Relaxed point defects in AsAcBa2Zr3O8 (P4/nmm)

Each is one defect in a periodic cell, named by the atoms that it adds and removes. Nearby atoms may have rearranged, and its site needn't be the most stable one. Unless it was free, the lattice is the bulk crystal's, which may come from another functional.

One interstitial H atom (Ac8As8Ba16HO64Zr24, charge +1), relaxed in HSE06:
121
Lattice="11.9279 0 0 0 11.9279 0 0 0 14.0362" pbc="T T T"
As 10.413 1.488 0.006
Ac 1.407 1.428 1.036
Ac 7.476 1.513 1.008
Ac 1.495 7.427 0.952
Ac 7.453 7.464 0.951
O 6.006 0.063 2.83
O 2.91 2.887 2.847
Zr 1.49 4.457 2.842
Zr 7.441 4.479 2.841
O 0.057 6.007 2.844
Zr 4.468 7.443 2.831
Zr 10.431 7.441 2.834
O 8.863 8.869 2.85
Zr 1.486 10.403 2.848
Zr 7.44 10.426 2.838
O 0.052 0.051 2.855
O 2.897 0.059 2.868
O 8.852 0.073 2.862
Zr 4.462 1.477 2.9
Zr 10.415 1.48 2.861
O 0.067 2.886 2.861
O 6.023 2.899 2.86
O 8.857 2.895 2.861
O 2.9 6.023 2.853
O 6.018 6.02 2.853
O 8.861 6.031 2.858
O 0.068 8.852 2.858
O 2.9 8.857 2.863
O 6.027 8.863 2.859
O 4.477 1.478 4.921
O 10.433 1.48 4.918
O 1.489 4.464 4.907
Ba 4.471 4.484 4.873
O 7.448 4.473 4.909
Ba 10.433 4.472 4.867
Ba 1.484 7.439 4.946
O 4.473 7.444 4.904
O 10.439 7.444 4.906
Ba 7.454 7.451 4.943
O 1.477 10.429 4.912
Ba 4.467 10.407 4.873
O 7.438 10.444 4.906
Ba 10.43 10.42 4.867
Ba 1.469 1.475 4.968
Ba 7.458 1.487 4.964
Zr 4.473 1.487 7.014
Zr 10.435 1.486 7.023
O 0.002 2.976 7.016
O 2.984 2.977 7.015
O 5.963 2.98 7.014
O 8.944 2.976 7.017
Zr 1.492 4.468 7.014
Zr 7.458 4.473 7.012
O 0.001 5.958 7.014
O 2.984 5.959 7.011
O 5.962 5.96 7.012
O 8.947 5.961 7.011
Zr 10.437 7.45 7.013
Zr 4.473 7.452 7.003
O -0.001 8.94 7.016
O 2.983 8.944 7.011
O 5.961 8.945 7.009
O 8.943 8.943 7.013
Zr 1.487 10.429 7.016
Zr 7.453 10.434 7.013
O 0 11.926 7.015
O 2.98 11.925 7.013
O 5.962 11.926 7.014
O 8.943 11.926 7.018
O 4.483 1.485 9.107
O 10.445 1.487 9.123
O 1.496 4.472 9.12
Ba 4.484 4.492 9.06
O 7.459 4.483 9.115
Ba 10.449 4.476 9.083
O 10.444 7.45 9.12
O 4.48 7.456 9.109
O 1.488 10.441 9.118
Ba 4.472 10.431 9.063
O 7.445 10.449 9.12
Ba 10.436 10.433 9.083
Ba 1.476 1.489 9.155
Ba 7.479 1.493 9.154
Ba 1.487 7.455 9.16
Ba 7.467 7.458 9.159
Zr 4.484 1.5 11.128
Zr 10.445 1.493 11.195
O 3.072 3.05 11.181
O 5.902 3.064 11.16
O 9.031 3.061 11.164
O 11.866 3.059 11.174
Zr 1.502 4.471 11.187
Zr 7.485 4.475 11.179
O 3.075 5.893 11.168
O 5.91 5.91 11.174
O 9.036 5.892 11.17
O 11.882 5.903 11.185
Zr 4.48 7.473 11.165
Zr 10.447 7.457 11.192
O 3.065 9.031 11.167
O 5.888 9.037 11.164
O 9.019 9.025 11.177
O 11.859 9.027 11.168
Zr 1.482 10.448 11.186
Zr 7.462 10.448 11.188
O 3.063 11.865 11.169
O 5.898 11.882 11.197
O 9.027 11.861 11.168
O 11.868 11.87 11.175
Ac 4.533 4.553 12.993
Ac 4.448 10.413 13.021
Ac 10.46 4.467 13.075
Ac 10.424 10.434 13.077
As 4.454 1.503 14.031
H 3.344 2.616 14.031
As 1.546 4.414 14.031
As 7.47 4.473 14.031
As 10.439 7.45 14.032
As 4.473 7.472 14.021
As 1.49 10.415 14.034
As 7.417 10.472 14.031

One interstitial H atom (Ac8As8Ba16HO64Zr24, atomic moments summing to 0.5 μB), loosely relaxed in HSE06:
121
Lattice="11.9279 0 0 0 11.9279 0 0 0 14.0362" pbc="T T T"
As 4.475 1.485 0.042
As 10.436 1.477 0.044
As 1.496 4.497 0.045
As 7.455 4.484 0.011
As 4.463 7.472 0.009
As 10.441 7.48 0.009
As 1.489 10.354 0.007
As 7.465 10.445 0.008
Ac 7.453 1.503 1.039
Ac 7.448 7.46 1.024
Ac 1.493 7.452 1.079
H 1.484 11.784 1.087
Zr 4.387 1.498 2.831
Zr 10.519 1.499 2.832
Zr 1.488 4.384 2.827
Zr 1.49 10.58 2.809
O 6.036 0.083 2.874
O 8.864 0.086 2.878
O 6.034 2.913 2.874
O 8.867 2.914 2.874
Zr 7.45 4.463 2.862
O 0.067 6.038 2.874
O 2.898 6.042 2.882
O 6.026 6.038 2.887
O 8.867 6.043 2.891
Zr 4.447 7.472 2.865
Zr 10.455 7.472 2.866
O 0.062 8.88 2.876
O 2.909 8.878 2.879
O 6.031 8.882 2.893
O 8.865 8.878 2.892
Zr 7.451 10.468 2.864
O 2.99 2.999 3.084
O 11.91 3.003 3.087
O 3.04 11.911 3.135
O 11.872 11.917 3.13
Ba 4.463 4.479 4.844
Ba 10.442 4.482 4.842
Ba 1.489 1.506 4.928
Ba 7.453 1.505 4.926
Ba 1.488 7.479 4.922
Ba 7.452 7.463 4.949
Ba 4.466 10.448 4.852
Ba 10.443 10.449 4.851
O 7.45 10.456 4.948
O 4.55 1.523 4.964
O 10.358 1.519 4.964
O 1.486 4.542 4.959
O 7.448 4.48 4.95
O 4.473 7.457 4.95
O 10.442 7.459 4.95
O 1.484 10.4 4.952
O 2.982 0.017 7.044
O 11.926 0.015 7.039
Zr 4.477 1.508 6.996
Zr 10.433 1.508 6.996
O 0 2.996 7.049
O 2.983 2.998 7.045
Zr 1.49 4.491 6.997
Zr 7.454 4.487 7.033
Zr 4.473 7.467 7.031
Zr 10.438 7.468 7.031
Zr 1.49 10.453 6.979
Zr 7.455 10.451 7.026
O 5.97 0.016 7.088
O 8.938 0.018 7.095
O 5.974 2.993 7.105
O 8.939 2.996 7.099
O 0.004 5.984 7.088
O 2.976 5.986 7.095
O 5.965 5.978 7.069
O 8.943 5.98 7.074
O 0.004 8.953 7.087
O 2.981 8.956 7.082
O 5.968 8.956 7.074
O 8.945 8.958 7.068
Ba 1.492 1.514 9.077
Ba 7.455 1.511 9.084
Ba 4.485 4.499 9.066
Ba 10.429 4.501 9.066
Ba 1.491 7.473 9.085
Ba 7.457 7.468 9.137
Ba 4.484 10.444 9.054
Ba 10.431 10.444 9.055
O 7.452 10.453 9.147
O 4.439 1.504 9.164
O 10.482 1.504 9.164
O 1.487 4.451 9.167
O 7.454 4.495 9.156
O 4.478 7.466 9.152
O 10.445 7.465 9.151
O 1.487 10.491 9.154
Zr 4.548 1.512 11.192
Zr 10.367 1.513 11.191
O 5.86 3.102 11.189
O 9.052 3.096 11.184
Zr 7.459 4.523 11.21
Zr 1.494 4.562 11.198
O 3.089 5.872 11.188
O 5.915 5.929 11.188
O 9.015 5.921 11.188
O 11.842 5.884 11.188
Zr 4.501 7.468 11.208
Zr 10.419 7.468 11.207
O 5.908 9.028 11.187
O 9.016 9.031 11.18
O 3.087 9.072 11.178
O 11.833 9.073 11.184
Zr 1.495 10.396 11.166
Zr 7.458 10.427 11.193
O 9.053 11.847 11.182
O 5.871 11.853 11.181
O 0.034 0.05 11.354
O 2.951 0.051 11.354
O 0.037 2.964 11.37
O 2.949 2.964 11.364
Ac 1.496 1.511 13.126
Ac 4.485 4.49 13.134
Ac 10.429 4.487 13.133
Ac 4.519 10.436 13.092
Ac 10.396 10.44 13.093

One interstitial H atom (Ac8As8Ba16HO64Zr24, charge -1), relaxed in HSE06:
121
Lattice="11.9279 0 0 0 11.9279 0 0 0 14.0362" pbc="T T T"
As 4.51 1.473 0.041
As 10.4 1.474 0.042
As 7.46 4.479 0.005
As 7.461 10.436 0.007
As 1.492 4.47 0.05
Ac 7.454 1.493 1.049
Ac 7.45 7.46 1.026
Ac 1.49 7.461 1.057
H 1.494 0.486 1.503
Zr 1.493 10.76 2.652
Zr 4.387 1.51 2.833
Zr 10.517 1.508 2.835
Zr 1.487 4.392 2.827
Zr 4.429 7.498 2.846
Zr 10.474 7.498 2.847
O 0.048 8.898 2.816
O 2.921 8.9 2.817
O 6.04 0.088 2.878
O 8.861 0.089 2.883
O 6.032 2.914 2.869
O 8.865 2.914 2.868
Zr 7.449 4.471 2.86
O 0.065 6.039 2.88
O 2.899 6.046 2.888
O 6.03 6.039 2.885
O 8.864 6.041 2.891
O 6.034 8.882 2.885
O 8.861 8.878 2.887
Zr 7.45 10.47 2.866
O 2.997 3.01 3.086
O 11.904 3.011 3.089
O 3.088 11.902 3.226
O 11.823 11.906 3.216
Ba 4.463 4.495 4.834
Ba 10.441 4.495 4.834
Ba 1.489 1.516 4.943
Ba 7.453 1.505 4.927
O 7.446 4.463 4.948
Ba 1.488 7.536 4.881
O 4.464 7.474 4.94
Ba 7.452 7.462 4.939
O 10.452 7.474 4.94
O 1.483 10.41 4.949
Ba 4.446 10.429 4.856
O 7.448 10.444 4.949
Ba 10.465 10.429 4.851
O 4.569 1.562 4.969
O 10.337 1.557 4.969
O 1.485 4.533 4.96
O 2.987 0.022 7.034
O 11.92 0.019 7.029
Zr 4.478 1.508 6.995
Zr 10.431 1.507 6.996
O 2.985 2.999 7.049
Zr 1.49 4.491 6.995
Zr 7.454 4.481 7.031
O 5.963 5.972 7.044
O 8.943 5.976 7.048
Zr 4.471 7.463 7.023
Zr 10.44 7.463 7.023
Zr 7.455 10.447 7.027
Zr 1.49 10.456 6.951
O 5.97 0.011 7.083
O 8.934 0.016 7.09
O 0.001 2.993 7.054
O 5.979 2.989 7.126
O 8.935 2.994 7.117
O 0 5.977 7.083
O 2.978 5.982 7.088
O 0.002 8.947 7.088
O 5.972 8.945 7.08
O 8.943 8.95 7.073
O 2.984 8.952 7.082
Ba 1.492 1.488 9.11
Ba 7.455 1.501 9.098
Ba 4.481 4.488 9.068
Ba 10.433 4.489 9.066
O 4.489 7.435 9.14
O 10.432 7.435 9.14
Ba 1.491 7.468 9.082
Ba 7.457 7.462 9.135
Ba 4.475 10.438 9.053
Ba 10.441 10.438 9.055
O 1.489 10.507 9.146
O 7.453 10.451 9.146
O 4.433 1.487 9.166
O 10.484 1.488 9.165
O 1.489 4.446 9.168
O 7.455 4.507 9.151
O 3.091 9.041 11.125
O 11.828 9.043 11.131
Zr 4.532 1.494 11.197
Zr 10.384 1.495 11.196
O 5.868 3.081 11.18
O 9.046 3.076 11.176
Zr 1.494 4.522 11.205
Zr 7.459 4.505 11.207
O 3.088 5.856 11.19
O 5.914 5.909 11.182
O 9.018 5.899 11.183
O 11.845 5.868 11.189
Zr 4.499 7.45 11.198
Zr 10.421 7.451 11.198
O 5.909 9.01 11.178
O 9.012 9.01 11.172
Zr 1.495 10.367 11.177
Zr 7.459 10.417 11.196
O 5.873 11.84 11.178
O 9.052 11.833 11.179
O 0.024 0.023 11.357
O 2.968 0.021 11.358
O 0.018 2.963 11.361
O 2.969 2.96 11.357
Ac 4.479 4.476 13.12
Ac 10.436 4.473 13.122
Ac 4.494 10.415 13.095
Ac 10.422 10.418 13.093
Ac 1.496 1.396 13.285
As 4.48 7.444 14.032
As 10.425 7.444 14.031
As 1.492 10.273 13.955
